Relaxed surfaces of CaGeB2O6 (R-3)

Miller indices refer to the conventional cell with roughly a = 4.8 Å, c = 15.5 Å. A slab's termination, or an adsorbate's site, needn't be the most stable one. Unless it was free, the lattice is the bulk crystal's, which may come from another functional.

A (10-14) slab with NH2 added as an adsorbate (B12Ca6Ge6H2NO36, net moment 1 μB), relaxed in r2SCAN with the first 36 atoms held:
63
Lattice="4.7081 7.5302 0 -4.7081 7.5302 0 0 0 22.7068" pbc="T T F"
O -0.322 7.1 6.535
O 4.386 7.1 6.535
O 1.009 3.452 6.667
O 1.009 10.982 6.667
B 0.08 0.696 7.09
B 0.08 8.226 7.09
O -1.275 4.032 7.208
Ca -2.368 6.235 7.155
Ca 2.34 6.235 7.155
O -3.219 8.479 7.171
O 1.489 8.479 7.171
O -1.275 11.563 7.208
B 0.095 4.122 7.437
B 0.095 11.652 7.437
Ge -2.335 10.059 7.491
Ge 2.373 10.059 7.491
O -0.752 1.587 7.818
O -0.752 9.117 7.818
O 0.579 5.011 8.372
O 0.579 12.541 8.372
O -2.828 10.256 9.228
O 1.88 10.256 9.228
O -1.527 6.331 9.399
O 3.181 6.331 9.399
B -2.335 3.735 10.049
O -3.733 7.019 10.021
O 0.975 7.019 10.021
B -2.335 11.265 10.049
Ca 0 1.643 10.103
Ge 0 5.408 10.103
Ca 0 9.173 10.103
Ge 0 12.938 10.103
O -0.975 3.797 10.186
B -2.373 7.081 10.158
B 2.335 7.081 10.158
O -0.975 11.327 10.186
O 1.526 4.483 10.808
O 1.527 12.017 10.801
O -1.865 8.084 10.977
O 2.83 8.055 11.025
O -0.603 5.792 11.833
O -0.538 13.312 11.848
O 0.758 9.258 12.312
O 0.8 1.709 12.372
Ge -2.349 8.292 12.704
B -0.088 6.659 12.762
Ge 2.335 8.34 12.816
B -0.058 14.224 12.762
O -1.42 2.393 12.949
Ca -2.347 4.563 13.005
Ca 2.407 4.568 13.011
O 1.282 6.714 12.959
O -3.39 6.783 12.991
O -1.463 9.864 13.041
B -0.026 2.616 13.091
B -0.055 10.117 13.079
O -0.962 7.374 13.549
O 3.753 7.366 13.533
O 0.404 3.705 13.702
O 0.358 11.209 13.7
N 1.647 8.385 14.707
H 0.644 8.288 14.871
H 2.208 7.98 15.451

A (10-14) slab with NH2 added as an adsorbate (B12Ca6Ge6H2NO36, net moment 1 μB), relaxed in r2SCAN with the first 36 atoms held:
63
Lattice="4.7081 7.5302 0 -4.7081 7.5302 0 0 0 22.7068" pbc="T T F"
O -0.322 7.1 6.535
O 4.386 7.1 6.535
O 1.009 3.452 6.667
O 1.009 10.982 6.667
B 0.08 0.696 7.09
B 0.08 8.226 7.09
O -1.275 4.032 7.208
Ca -2.368 6.235 7.155
Ca 2.34 6.235 7.155
O -3.219 8.479 7.171
O 1.489 8.479 7.171
O -1.275 11.563 7.208
B 0.095 4.122 7.437
B 0.095 11.652 7.437
Ge -2.335 10.059 7.491
Ge 2.373 10.059 7.491
O -0.752 1.587 7.818
O -0.752 9.117 7.818
O 0.579 5.011 8.372
O 0.579 12.541 8.372
O -2.828 10.256 9.228
O 1.88 10.256 9.228
O -1.527 6.331 9.399
O 3.181 6.331 9.399
B -2.335 3.735 10.049
O -3.733 7.019 10.021
O 0.975 7.019 10.021
B -2.335 11.265 10.049
Ca 0 1.643 10.103
Ge 0 5.408 10.103
Ca 0 9.173 10.103
Ge 0 12.938 10.103
O -0.975 3.797 10.186
B -2.373 7.081 10.158
B 2.335 7.081 10.158
O -0.975 11.327 10.186
O 1.537 4.503 10.803
O 1.524 12.007 10.808
O -1.854 8.032 11.026
O 2.834 8.07 11.016
O -0.579 13.307 11.801
O -0.538 5.738 11.909
O 0.779 1.77 12.167
O 0.845 9.308 12.414
B -0.106 6.709 12.805
Ge -2.442 8.33 12.801
Ge 2.372 8.273 12.766
B -0.063 14.15 12.755
O -3.415 6.71 12.938
Ca -2.369 4.503 12.986
Ca 2.521 4.632 12.968
O 1.273 6.806 13.039
O -1.447 9.908 12.959
B -0.062 10.156 13.105
O -1.37 2.21 13.273
B 0.122 2.293 13.34
O 3.716 7.226 13.562
O -1.009 7.405 13.551
O 0.434 3.664 13.71
O 0.297 11.295 13.691
N -3.693 9.029 14.47
H 0.45 0.78 14.915
H -3.244 9.591 15.184
